Relaxed structures: amorphous Sn52Si26Zr14Ga8 oxide

A learned potential made each cell by melting and quenching, and DFT then relaxed it at 0 K.

A cell of the glass, with its volume free (Ga4O66Si9Sn17Zr4), relaxed in r2SCAN+rVV10:
100
Lattice="10.7204 0 0 0 10.7204 0 0 0 10.7204" pbc="T T T"
O 2.761 3.875 0.183
O 0.487 5.1 0.151
O 6.487 0.208 0.448
Si 3.513 2.481 0.536
O 1.284 9.968 0.585
Zr 0.789 3.11 0.775
O 5.696 5.99 0.842
O 6.961 3.291 0.991
Sn 9.445 5.582 0.972
O 3.028 6.439 1.01
O 2.237 1.599 1.089
O 9.548 3.517 1.348
O 9.033 7.445 1.51
Sn 10.528 8.812 1.525
O 9.195 10.327 1.544
O 4.13 10.587 1.526
O 4.643 2.648 1.744
Sn 5.685 4.473 2.048
Ga 2.318 10.659 2.115
Sn 5.747 0.782 2.337
O 7.848 5.3 2.437
Si 3.423 6.574 2.561
O 1.048 3.317 2.681
O 4.276 7.903 2.711
O 7.665 1.4 2.761
Sn 8.374 3.313 2.911
O 1.219 9.252 2.946
O 10.268 5.92 3.211
O 4.345 5.341 3.263
O 2.04 6.462 3.336
O 6.563 9.891 3.414
Zr 8.38 6.859 3.713
O 9.333 8.734 3.705
O 6.528 3.666 3.761
O 2.259 1.13 3.867
O 10.384 0.54 4
O 3.71 9.971 4.146
Sn 8.411 10.664 4.092
O 4.892 1.485 4.232
Si 0.824 5.952 4.233
Sn 5.107 8.623 4.325
Sn 0.619 2.402 4.357
O 6.372 6.963 4.374
O 9.445 3.059 4.492
Si 3.507 0.677 4.826
Sn 0.359 9.402 4.803
O 1.195 4.634 5.106
Ga 5.046 5.894 5.239
O 8.693 5.744 5.298
O 0.599 7.217 5.314
Sn 6.04 2.676 5.425
O 7.489 1.124 5.576
O 3.751 7.199 5.589
O 4.761 4.172 5.923
O 9.367 9.918 5.874
O 5.82 9.201 6.048
O 1.868 9.476 6.054
O 1.332 2.174 6.174
O 3.771 0.798 6.438
O 7.601 3.616 6.531
Si 8.771 4.814 6.599
Sn 2.067 7.605 6.793
Sn 1.323 3.925 7.102
O 10.044 4.003 7.076
O 5.824 6.091 7.105
O 7.707 8.082 7.245
Sn 5.657 10.624 7.259
O 5.913 1.922 7.364
Sn 8.069 1.885 7.515
Sn 9.078 9.349 7.726
O 1.927 5.725 7.784
O 0.139 8.439 7.822
O 9.876 1.103 7.86
O 3.232 3.24 7.887
O 8.317 5.71 7.852
Si 7.109 6.764 7.904
Sn 4.715 4.564 8.024
Ga 3.298 1.347 8.322
O 7.508 10.685 8.255
O 1.565 0.496 8.739
O 4.36 10.378 8.715
O 2.51 8.011 8.782
Si 0.291 1.557 8.939
O 0.886 3.04 8.956
O 6.052 3.985 9.289
O 4.162 5.992 9.376
O 6.603 7.078 9.388
Sn 1.065 9.241 9.441
O 8.04 2.362 9.522
O 9.565 9.696 9.68
O 4.139 1.713 9.995
Zr 2.067 6.172 10.076
Si 7.362 3.731 10.172
O 8.307 5.015 10.221
Si 5.267 6.887 10.295
O 10.41 1.463 10.468
Ga 4.856 10.153 10.52
Zr 8.52 0.421 10.641
O 4.751 8.353 10.626
O 0.601 7.617 10.659

A cell of the glass, with its volume free (Ga4O66Si8Sn17Zr5), relaxed in r2SCAN+rVV10:
100
Lattice="10.8248 0 0 0 10.8248 0 0 0 10.8248" pbc="T T T"
O 2.935 5.86 0.039
O 1.739 1.718 0.236
O 6.798 5.248 0.238
O 7.684 2.255 0.266
O 4.533 3.281 0.271
O 9.985 4.071 0.616
O 9.326 0.072 0.762
O 9.813 8.38 0.919
Sn 2.251 10.119 0.891
Sn 6.312 3.506 1.021
Zr 9.826 6.352 0.961
O 1.875 3.98 1.488
Si 2.229 5.553 1.486
O 0.872 6.44 1.527
O 6.359 9.904 1.574
O 3.411 0.76 1.705
Si 9.877 9.765 1.737
O 3.129 8.658 1.814
O 10.775 1.713 1.954
Ga 5.155 0.326 2.305
O 0.617 9.982 2.262
Sn 1.815 2.187 2.433
Sn 9.59 3.229 2.448
O 5.673 2.106 2.541
O 7.518 3.919 2.598
O 8.202 7.198 2.596
O 3.151 5.93 2.803
O 9.657 5.291 2.916
Sn 7.035 8.767 3.029
O 8.926 9.854 3.073
O 4.769 9.912 3.637
Zr 3.571 8.08 3.673
O 0.39 3.334 3.769
O 5.65 7.31 3.755
O 8.686 2.085 3.869
O 3.091 2.903 3.864
Si 8.873 6.357 3.862
O 2.001 0.719 4.132
Sn 6.716 2.816 4.134
Ga 0.968 10.038 4.117
O 1.584 8.337 4.347
O 5.368 4.721 4.395
Sn 3.283 4.736 4.527
O 6.715 0.808 4.63
O 9.881 7.292 4.688
Sn 8.628 0.255 4.754
O 7.654 5.855 4.795
Si 6.073 6.149 4.895
O 7.349 9.293 4.998
O 3.289 6.548 5.235
Si 0.2 3.823 5.283
O 1.174 5.155 5.334
O 10.477 10.55 5.311
Zr 5.513 10.16 5.597
Sn 2.747 1.812 5.721
O 9.526 4.122 5.719
O 4.072 8.823 5.652
O 4.613 1.222 5.771
Sn 0.635 7.071 5.835
O 6.719 3.081 6.146
O 0.843 2.596 6.206
O 3.382 3.719 6.315
O 5.714 6.67 6.39
O 8.961 1.404 6.61
Sn 3.867 7.278 7.006
O 1.86 8.129 6.971
O 2.011 0.439 7.121
Sn 0.017 0.872 7.077
Sn 8.44 3.37 7.242
Ga 5.73 1.829 7.262
O 10.446 6.531 7.452
O 5.897 10.711 7.561
O 8.128 5.269 7.928
O 10.624 9.887 8.03
Ga 3.686 4.15 8.151
O 2.77 5.91 8.165
O 4.32 2.301 8.32
O 3.989 8.743 8.337
O 7.117 2.377 8.547
O 10.02 3.937 8.53
Zr 1.952 9.466 8.52
O 5.204 5.133 8.577
Si 9.782 5.622 8.596
O 10.572 1.558 9.05
O 2.291 3.354 9.201
O 7.973 0.023 9.324
Zr 6.738 6.092 9.295
Sn 5.444 9.76 9.31
O 6.379 8.075 9.544
Si 2.003 6.291 9.596
O 0.552 5.509 9.715
O 1.764 7.86 9.676
Si 7.214 1.354 9.85
Sn 9.886 10.606 9.765
O 9.033 6.387 9.866
O 3.428 10.541 9.93
Sn 3.555 1.88 10.149
Sn 0.492 3.237 10.114
O 5.709 0.75 10.217
O 0.932 10.086 10.276
